Relaxed structures from a DFT study of the aqueous equilibrium [Zn(H2O)6]²⁺ + C4H2O4²⁻ ⇌ [Zn(C4H2O4)(H2O)5] + H2O; ligand, in any protonation state: maleate

They can include metastable forms and fragments. Learned potentials proposed many of the starting structures.

A dissolved species (4 C, 12 H, 9 O and 1 Zn atoms, singlet), relaxed in B3LYP-D4 in a continuum of water:
26
pbc="F F F"
Zn 0.959 0.465 0.476
O 0.215 -2.703 -0.613
C -0.707 -1.952 -0.197
O -0.518 -0.937 0.552
C -2.117 -2.225 -0.608
C -3.001 -1.235 -0.811
C -2.679 0.237 -0.683
O -2.144 0.782 -1.692
O -2.974 0.834 0.386
H -2.386 -3.265 -0.814
H -4.015 -1.469 -1.155
O -0.514 1.862 1.156
O 0.525 1.009 -1.549
O 2.309 -1.099 -0.116
O 1.513 0.132 2.533
O 2.459 1.987 0.429
H -1.43 1.588 0.895
H -0.458 0.936 -1.679
H 1.555 0.933 3.08
H 2.825 -0.914 -0.916
H 2.737 2.234 -0.468
H 0.919 0.394 -2.188
H 3.278 1.765 0.902
H 1.665 -1.823 -0.358
H -0.397 2.757 0.802
H 2.38 -0.293 2.636

A dissolved species (4 C, 10 H, 8 O and 1 Zn atoms, singlet), relaxed in B3LYP-D4 in a continuum of water:
23
pbc="F F F"
Zn -1.082 0.749 0.155
O 1.895 -0.11 -2.119
C 2.22 -0.454 -0.951
O 2.514 0.343 -0.013
C 2.299 -1.928 -0.623
C 1.327 -2.62 -0.004
C 0.044 -1.977 0.403
O -0.379 -1.036 -0.359
O -0.539 -2.347 1.451
H 3.249 -2.417 -0.864
H 1.483 -3.66 0.294
O 0.496 1.618 1.143
O -0.427 1.35 -1.782
O -2.759 1.896 -0.132
O -1.975 -0.1 1.885
H -2.939 -0.199 1.83
H 1.324 1.238 0.729
H -2.67 2.651 -0.736
H 0.44 0.91 -1.984
H 0.555 2.58 1.033
H -1.6 -1.024 1.868
H -0.273 2.302 -1.888
H -3.204 2.235 0.663

A dissolved species (4 C, 8 H, 7 O and 1 Zn atoms, singlet), relaxed in B3LYP-D4 in a continuum of water:
20
pbc="F F F"
Zn 0.169 -0.415 -0.711
O 0.125 1.564 -0.844
C -0.144 2.39 0.103
O -0.052 3.624 -0.029
C -0.645 1.881 1.428
C -0.118 0.944 2.235
C 1.132 0.126 2.047
O 1.368 -0.435 0.919
O 1.885 0.016 3.035
H -1.502 2.448 1.804
H -0.579 0.806 3.218
O 1.656 -1.401 -1.772
O -1.058 -0.53 -2.463
O -1.288 -1.584 0.198
H -1.77 -2.207 -0.37
H -1.021 -1.372 -2.947
H 1.368 -2.025 -2.459
H -0.852 0.153 -3.123
H 2.303 -1.879 -1.228
H -0.976 -2.101 0.96

A dissolved species (4 C, 12 H, 9 O and 1 Zn atoms, singlet), relaxed in B3LYP-D4 in a continuum of water:
26
pbc="F F F"
Zn 0.95 0.449 0.448
O 0.251 -2.81 -0.4
C -0.687 -2.022 -0.106
O -0.531 -0.934 0.541
C -2.08 -2.336 -0.543
C -2.962 -1.368 -0.844
C -2.65 0.111 -0.814
O -2.084 0.583 -1.842
O -2.987 0.784 0.196
H -2.337 -3.39 -0.68
H -3.964 -1.633 -1.202
O -0.561 1.864 1.041
O 0.578 0.802 -1.626
O 2.329 -1.153 0.034
O 1.45 0.267 2.538
O 2.441 1.975 0.323
H -1.46 1.57 0.747
H 0.85 1.682 -1.929
H 2.356 -0.039 2.706
H 2.85 -1.026 -0.774
H 2.87 2.054 -0.545
H -0.404 0.759 -1.775
H 3.167 1.87 0.96
H 1.694 -1.899 -0.162
H -0.44 2.749 0.665
H 1.36 1.091 3.044

A dissolved species with 12 outer waters (4 C, 36 H, 21 O and 1 Zn atoms, singlet), relaxed in B3LYP-D4 in a continuum of water:
62
pbc="F F F"
Zn 0.991 0.262 0.579
O -0.053 -3.065 0.903
C -0.91 -2.159 0.686
O -0.678 -0.922 0.808
C -2.283 -2.535 0.237
C -3.045 -1.69 -0.475
C -2.604 -0.325 -0.942
O -1.942 -0.272 -2.016
O -2.954 0.694 -0.277
H -2.632 -3.545 0.467
H -4.04 -1.997 -0.814
O -0.458 1.817 0.712
O 0.738 0.158 -1.591
O 2.178 -1.57 0.548
O 1.29 0.52 2.682
O 2.652 1.51 0.222
H -1.319 1.465 0.409
H -0.207 -0.018 -1.811
H 0.451 0.306 3.173
H 2.435 -1.761 -0.385
H 2.528 2.011 -0.614
H 1.269 -0.606 -1.934
H 2.683 2.187 0.949
H 1.471 -2.241 0.75
H -0.304 2.627 0.17
H 1.992 -0.097 3
O -1.038 -0.037 3.91
H -1.836 0.15 3.354
H -1.175 0.465 4.727
O -0.15 -5.32 -0.59
H 0.52 -5.931 -0.248
H -0.14 -4.548 0.032
O -1.608 -2.494 -3.547
H -1.732 -1.69 -2.979
H -1.549 -2.154 -4.452
O 0.643 -3.912 -2.844
H -0.174 -3.417 -3.099
H 0.382 -4.455 -2.063
O 0.659 5.039 1.51
H 0.297 4.72 0.652
H -0.116 5.151 2.081
O 2.417 3.09 2.402
H 1.748 3.766 2.138
H 1.906 2.319 2.726
O -2.704 3.117 -1.641
H -2.817 2.924 -2.584
H -2.788 2.24 -1.193
O 2.319 -1.964 -2.154
H 1.741 -2.735 -2.427
H 3.052 -1.927 -2.785
O 1.765 2.584 -2.196
H 1.354 1.684 -2.205
H 2.215 2.693 -3.047
O -0.206 4.017 -0.921
H 0.472 3.615 -1.511
H -1.09 3.764 -1.286
O -3.312 0.407 2.431
H -3.768 1.214 2.712
H -3.212 0.498 1.451
O 3.326 -1.286 3.047
H 3.153 -1.48 2.099
H 4.197 -0.862 3.066

A dissolved species with 12 outer waters (4 C, 32 H, 19 O and 1 Zn atoms, singlet), relaxed in B3LYP-D4 in a continuum of water:
56
pbc="F F F"
Zn -0.62 -0.373 0.107
O -0.731 1.634 0.134
C -0.923 2.429 1.116
O -0.869 3.672 0.994
C -1.288 1.906 2.477
C -0.689 0.964 3.225
C 0.517 0.146 2.885
O 0.726 -0.229 1.688
O 1.298 -0.15 3.828
H -2.105 2.471 2.938
H -1.053 0.816 4.246
O 0.826 -1.541 -0.746
O -1.687 -0.349 -1.729
O -2.007 -1.449 1.131
H -2.714 -1.78 0.523
H -1.175 -0.823 -2.428
H 0.657 -1.877 -1.652
H -1.88 0.563 -2.099
H 1.191 -2.26 -0.17
H -1.592 -2.241 1.576
O -0.719 -3.448 2.334
H 0.167 -3.476 1.895
H -1.096 -4.332 2.207
O -2.222 2.003 -2.845
H -1.849 2.802 -2.401
H -1.742 1.948 -3.705
O 1.577 1.955 -1.444
H 0.709 1.985 -0.988
H 2.155 1.46 -0.816
O 0.966 0.761 6.405
H 1.508 0.167 6.944
H 1.074 0.429 5.482
O -3.72 -2.028 -0.904
H -4.591 -1.607 -0.85
H -3.143 -1.378 -1.369
O 1.732 -3.29 1.098
H 2.316 -2.822 1.756
H 2.189 -4.114 0.871
O -0.722 1.787 -5.167
H -1.057 1.099 -5.761
H 0.087 1.397 -4.754
O 3.175 -1.953 2.961
H 2.528 -1.274 3.287
H 3.877 -1.436 2.535
O -1.134 4.274 -1.674
H -1.72 5.044 -1.724
H -1.007 4.107 -0.707
O 1.413 0.709 -3.82
H 1.495 1.163 -2.933
H 2.295 0.741 -4.22
O 3.071 0.526 0.443
H 3.468 -0.247 0.015
H 2.301 0.164 0.938
O 0.101 -1.616 -3.357
H -0.008 -2.192 -4.128
H 0.645 -0.84 -3.648
